Relaxed surfaces of PmCd2F7 (P63/mmc)

Miller indices refer to the conventional cell with roughly a = 3.9 Å, c = 19.7 Å. A slab's termination, or an adsorbate's site, needn't be the most stable one. Unless it was free, the lattice is the bulk crystal's, which may come from another functional.

A (10-10) slab (16 Cd, 56 F and 8 Pm atoms), relaxed in r2SCAN+rVV10 with the first 46 atoms held:
80
Lattice="3.9261 0 0 0 19.2738 0 0 0 31.3473" pbc="T T F"
F 0 2.334 12.274
Pm 0 4.818 12.274
F 0 7.302 12.274
F 0 11.971 12.274
Pm 0 14.455 12.274
F 0 16.939 12.274
Cd 1.963 1.477 13.407
F 1.963 3.647 13.407
F 1.963 5.99 13.407
Cd 1.963 8.16 13.407
F 1.963 10.413 13.407
F 1.963 14.455 13.407
F 1.963 18.498 13.407
F 0 0.776 14.54
F 0 4.818 14.54
F 0 8.861 14.54
Cd 0 11.114 14.54
F 0 13.284 14.54
F 0 15.627 14.54
Cd 0 17.797 14.54
F 1.963 2.334 15.674
Pm 1.963 4.818 15.674
F 1.963 7.302 15.674
F 1.963 11.971 15.674
Pm 1.963 14.455 15.674
F 1.963 16.939 15.674
Cd 0 1.477 16.807
F 0 3.647 16.807
F 0 5.99 16.807
Cd 0 8.16 16.807
F 0 10.413 16.807
F 0 14.455 16.807
F 0 18.498 16.807
F 1.963 0.776 17.94
F 1.963 4.818 17.94
F 1.963 8.861 17.94
Cd 1.963 11.114 17.94
F 1.963 13.284 17.94
F 1.963 15.627 17.94
Cd 1.963 17.797 17.94
F 0 2.334 19.074
Pm 0 4.818 19.074
F 0 7.302 19.074
F 0 11.971 19.074
Pm 0 14.455 19.074
F 0 16.939 19.074
F 0 4.818 7.639
F 1.963 2.372 8.935
Pm 1.963 4.818 8.873
F 1.963 7.265 8.935
F 0 3.66 10.029
F 0 5.977 10.029
Cd 0 1.5 10.062
Cd 0 8.137 10.062
F 0 10.36 10.099
F 0 18.551 10.099
F 1.963 4.818 11.134
F 1.963 13.255 11.132
F 1.963 15.656 11.132
F 1.963 0.797 11.192
F 1.963 8.84 11.192
Cd 1.963 11.089 11.2
Cd 1.963 17.822 11.2
Cd 1.963 1.452 20.147
Cd 1.963 8.185 20.147
F 1.963 3.618 20.216
F 1.963 6.019 20.216
F 1.963 10.434 20.155
F 1.963 14.455 20.213
F 1.963 18.477 20.155
F 0 0.723 21.248
F 0 8.914 21.248
Cd 0 11.137 21.285
F 0 13.296 21.319
F 0 15.614 21.319
Cd 0 17.774 21.285
F 1.963 12.009 22.413
F 1.963 16.902 22.413
Pm 1.963 14.455 22.475
F 0 14.455 23.708

A (0001) slab (4 Cd, 14 F and 2 Pm atoms), relaxed in r2SCAN+rVV10:
20
Lattice="3.9261 0 0 -1.9631 3.4001 0 0 0 33.2022" pbc="T T F"
F 1.963 1.133 7.734
Cd 0 2.267 8.431
F 0 0 9.289
F 0 2.267 10.61
Pm 0 0 11.782
F 1.963 1.133 11.783
F 0 2.267 12.954
F 0 0 14.265
Cd 0 2.267 15.124
F 1.963 1.133 15.825
F 0 2.267 17.377
Cd 1.963 1.133 18.078
F 0 0 18.937
F 1.963 1.133 20.249
Pm 0 0 21.421
F 0 2.267 21.419
F 1.963 1.133 22.592
F 0 0 23.913
Cd 1.963 1.133 24.771
F 0 2.267 25.469

A (21-30) slab (32 Cd, 112 F and 16 Pm atoms), relaxed in r2SCAN+rVV10 with the first 60 atoms held:
160
Lattice="10.3876 0 0 0 19.2738 0 0 0 26.6178" pbc="T T F"
F 0 0.776 11.595
F 0 4.818 11.595
F 0 8.861 11.595
Cd 0 11.114 11.595
F 0 13.284 11.595
F 0 15.627 11.595
Cd 0 17.797 11.595
F 2.226 2.334 12.024
Pm 2.226 4.818 12.024
F 2.226 7.302 12.024
F 2.226 11.971 12.024
Pm 2.226 14.455 12.024
F 2.226 16.939 12.024
Cd 4.452 1.477 12.452
F 4.452 3.647 12.452
F 4.452 5.99 12.452
Cd 4.452 8.16 12.452
F 4.452 10.413 12.452
F 4.452 14.455 12.452
F 4.452 18.498 12.452
F 6.678 0.776 12.881
F 6.678 4.818 12.881
F 6.678 8.861 12.881
Cd 6.678 11.114 12.881
F 6.678 13.284 12.881
F 6.678 15.627 12.881
Cd 6.678 17.797 12.881
F 8.904 2.334 13.309
Pm 8.904 4.818 13.309
F 8.904 7.302 13.309
F 8.904 11.971 13.309
Pm 8.904 14.455 13.309
F 8.904 16.939 13.309
Cd 0.742 1.477 13.737
F 0.742 3.647 13.737
F 0.742 5.99 13.737
Cd 0.742 8.16 13.737
F 0.742 10.413 13.737
F 0.742 14.455 13.737
F 0.742 18.498 13.737
F 2.968 0.776 14.166
F 2.968 4.818 14.166
F 2.968 8.861 14.166
Cd 2.968 11.114 14.166
F 2.968 13.284 14.166
F 2.968 15.627 14.166
Cd 2.968 17.797 14.166
F 5.194 2.334 14.594
Pm 5.194 4.818 14.594
F 5.194 7.302 14.594
F 5.194 11.971 14.594
Pm 5.194 14.455 14.594
F 5.194 16.939 14.594
Cd 7.42 1.477 15.022
F 7.42 3.647 15.022
F 7.42 5.99 15.022
Cd 7.42 8.16 15.022
F 7.42 10.413 15.022
F 7.42 14.455 15.022
F 7.42 18.498 15.022
F 0.878 4.818 7.602
F 2.975 2.352 8.209
F 2.975 7.285 8.209
Pm 3.056 4.818 8.32
F 5.179 3.593 8.494
F 5.179 6.044 8.494
F 5.047 10.381 8.717
F 5.047 18.53 8.717
F 7.683 4.818 8.771
Cd 5.102 1.465 8.854
Cd 5.102 8.172 8.854
F 6.967 13.228 8.896
F 6.967 15.683 8.896
F 7.283 0.676 9.105
F 7.283 8.96 9.105
Cd 7.25 11.139 9.287
Cd 7.25 17.772 9.287
Pm 9.811 4.818 9.408
F 9.35 12.166 9.38
F 9.35 16.745 9.38
F 9.822 2.42 9.459
F 9.822 7.217 9.459
Pm 9.608 14.455 9.583
F 1.383 14.455 9.728
Cd 1.485 1.487 9.948
F 1.625 3.675 9.901
F 1.625 5.962 9.901
Cd 1.485 8.15 9.948
F 1.51 10.365 9.944
F 1.51 18.545 9.944
F 3.779 13.241 10.239
F 3.779 15.669 10.239
F 3.662 0.807 10.428
F 3.851 4.818 10.356
F 3.662 8.83 10.428
Cd 3.65 11.108 10.409
Cd 3.65 17.802 10.409
Pm 6.157 4.818 10.512
Pm 5.778 14.455 10.556
F 5.979 2.389 10.749
F 5.979 7.248 10.749
F 5.893 11.936 10.871
F 5.893 16.975 10.871
Cd 8.216 1.489 11.101
F 8.204 3.651 11.121
F 8.204 5.986 11.121
Cd 8.216 8.148 11.101
F 8.062 14.455 11.13
F 8.216 10.403 11.226
F 8.216 18.507 11.226
F 9.591 0.766 15.391
F 9.591 8.871 15.391
F 9.745 4.818 15.488
Cd 9.591 11.126 15.517
F 9.604 13.288 15.497
F 9.604 15.623 15.497
Cd 9.591 17.785 15.517
F 1.526 2.299 15.747
F 1.526 7.338 15.747
F 1.44 12.026 15.869
F 1.44 16.885 15.869
Pm 1.642 4.818 16.062
Pm 1.263 14.455 16.105
Cd 3.77 1.471 16.209
Cd 3.77 8.165 16.209
F 3.758 10.444 16.19
F 3.758 18.467 16.19
F 3.568 14.455 16.262
F 3.641 3.604 16.379
F 3.641 6.033 16.379
F 5.91 0.729 16.673
F 5.91 8.908 16.673
Cd 5.934 11.124 16.67
F 5.795 13.312 16.716
F 5.795 15.599 16.716
Cd 5.934 17.786 16.67
F 6.037 4.818 16.89
Pm 8.199 4.818 17.035
F 8.457 2.529 17.238
F 8.457 7.108 17.238
F 7.986 12.057 17.159
Pm 7.997 14.455 17.21
F 7.986 16.854 17.159
Cd 0.17 1.502 17.331
Cd 0.17 8.135 17.331
F 0.137 10.313 17.513
F 0.137 18.597 17.513
F 0.452 3.591 17.722
F 0.452 6.046 17.722
Cd 2.318 11.102 17.764
F 10.124 14.455 17.846
Cd 2.318 17.809 17.764
F 2.373 0.744 17.901
F 2.373 8.893 17.901
F 2.241 13.23 18.123
F 2.241 15.681 18.123
Pm 4.363 14.455 18.297
F 4.445 11.988 18.409
F 4.445 16.922 18.409
F 6.542 14.455 19.016

A (20-21) slab (28 Cd, 98 F and 14 Pm atoms), relaxed in r2SCAN+rVV10 with the first 78 atoms held:
140
Lattice="3.9261 0 0 1.9631 38.6973 0 0 0 30.4392" pbc="T T F"
F 3.926 1.728 12.038
Cd 3.926 26.93 11.985
F 1.963 15.068 12.077
F 3.926 29.173 12.183
Pm 3.926 4.202 12.256
Cd 1.963 17.23 12.267
F 3.926 6.677 12.474
F 1.963 19.474 12.465
F 3.926 33.2 12.538
F 1.963 23.501 12.82
F 3.926 11.328 12.884
F 3.926 37.227 12.893
Cd 1.963 0.774 13.091
Pm 3.926 13.802 13.103
F 1.963 27.528 13.176
F 1.963 2.936 13.282
F 3.926 16.276 13.321
Cd 1.963 29.772 13.374
F 1.963 5.269 13.488
F 1.963 31.934 13.564
Cd 1.963 7.432 13.679
F 3.926 20.927 13.731
F 1.963 34.267 13.77
F 1.963 9.675 13.877
Pm 3.926 23.402 13.949
Cd 1.963 36.43 13.961
F 1.963 13.702 14.232
F 3.926 25.876 14.168
F 1.963 38.673 14.159
F 3.926 4.003 14.514
F 1.963 17.729 14.587
F 3.926 30.527 14.578
Cd 1.963 19.973 14.785
Pm 3.926 33.001 14.796
F 3.926 8.03 14.869
F 1.963 22.135 14.976
F 3.926 35.476 15.014
Cd 3.926 10.274 15.067
F 1.963 24.469 15.181
F 3.926 12.436 15.258
F 1.963 1.429 15.425
Cd 1.963 26.631 15.372
F 3.926 14.769 15.464
Pm 1.963 3.904 15.643
F 1.963 28.875 15.57
Cd 3.926 16.932 15.654
F 1.963 6.378 15.861
F 3.926 19.175 15.852
F 1.963 32.902 15.925
F 3.926 23.202 16.207
F 1.963 11.029 16.271
F 1.963 36.929 16.28
Cd 3.926 0.475 16.478
Pm 1.963 13.503 16.49
F 3.926 27.229 16.563
F 3.926 2.637 16.669
F 1.963 15.978 16.708
Cd 3.926 29.473 16.761
F 3.926 4.971 16.875
F 3.926 31.635 16.951
Cd 3.926 7.133 17.066
F 1.963 20.628 17.118
F 3.926 33.969 17.157
F 3.926 9.377 17.264
Pm 1.963 23.103 17.336
Cd 3.926 36.131 17.348
F 3.926 38.375 17.546
F 3.926 13.404 17.619
F 1.963 25.577 17.555
F 1.963 3.704 17.901
F 3.926 17.431 17.974
F 1.963 30.228 17.965
Cd 3.926 19.674 18.172
Pm 1.963 32.702 18.183
F 1.963 7.731 18.256
F 3.926 21.837 18.363
F 1.963 35.177 18.401
Cd 1.963 9.975 18.454
F 3.926 4.614 7.638
F 1.963 2.025 8.723
Pm 1.963 4.531 8.869
F 1.963 6.91 9.126
F 3.926 23.809 9.344
F 1.963 37.56 9.629
Cd 3.926 1.11 9.75
F 3.926 28.14 9.818
F 3.926 3.256 9.903
F 3.926 5.561 10.131
F 3.926 32.248 10.077
Cd 3.926 30.119 10.2
F 3.926 34.629 10.343
Cd 3.926 7.715 10.356
F 1.963 21.241 10.398
F 3.926 9.902 10.573
Pm 1.963 23.718 10.57
Cd 3.926 36.785 10.642
F 1.963 0.3 10.829
F 1.963 26.071 10.898
F 1.963 4.28 11.118
F 1.963 30.914 11.132
F 3.926 18.043 11.254
Pm 1.963 33.377 11.335
Cd 3.926 20.288 11.432
F 1.963 8.292 11.524
F 3.926 22.44 11.617
F 1.963 35.745 11.654
Cd 1.963 10.55 11.75
F 1.963 12.694 11.835
F 3.926 24.748 11.857
F 1.963 12.156 18.582
F 3.926 24.211 18.604
Cd 3.926 26.354 18.689
F 3.926 1.159 18.785
F 1.963 14.465 18.823
F 3.926 28.613 18.915
Cd 1.963 16.617 19.007
Pm 3.926 3.528 19.105
F 1.963 18.862 19.185
F 3.926 5.99 19.307
F 3.926 32.625 19.322
F 3.926 10.834 19.542
F 3.926 36.605 19.611
Cd 1.963 0.12 19.797
Pm 3.926 13.186 19.869
F 1.963 27.002 19.866
F 3.926 15.664 20.041
F 1.963 2.276 20.096
Cd 1.963 29.19 20.084
Cd 1.963 6.785 20.239
F 1.963 31.344 20.308
F 1.963 4.657 20.362
F 1.963 33.649 20.536
F 1.963 8.765 20.621
Cd 1.963 35.794 20.689
F 1.963 38.042 20.81
F 1.963 13.096 21.095
F 3.926 29.994 21.313
Pm 3.926 32.374 21.571
F 3.926 34.88 21.717
F 1.963 32.29 22.801
